Relaxed surfaces of ZnSnBiAs (R3m)

Miller indices refer to the conventional cell with roughly a = 4.4 Å, c = 21.4 Å. A slab's termination, or an adsorbate's site, needn't be the most stable one. Unless it was free, the lattice is the bulk crystal's, which may come from another functional.

A (01-12) slab (2 As, 2 Bi, 2 Sn and 2 Zn atoms), relaxed in RPBE with the first 4 atoms held:
8
Lattice="4.5221 0 0 0 7.7939 0 0 0 19.1438" pbc="T T F"
Sn 0 2.462 8.224
Zn 2.261 6.298 8.202
Bi 2.261 6.149 10.92
As 0 2.588 11.039
Bi 0 7.559 6.998
As 2.261 3.879 7.597
Zn 0 4.948 11.606
Sn 2.261 1.206 11.933

A (01-12) slab (2 As, 2 Bi, 2 Sn and 2 Zn atoms), relaxed in RPBE with the first 4 atoms held:
8
Lattice="4.5221 0 0 0 7.7939 0 0 0 19.1438" pbc="T T F"
Bi 0 7.559 5.748
As 2.261 3.879 6.347
Sn 0 2.462 6.974
Zn 2.261 6.298 6.952
As 0 2.297 9.763
Bi 2.261 6.185 9.76
Zn 0 4.718 10.162
Sn 2.261 1.14 10.888
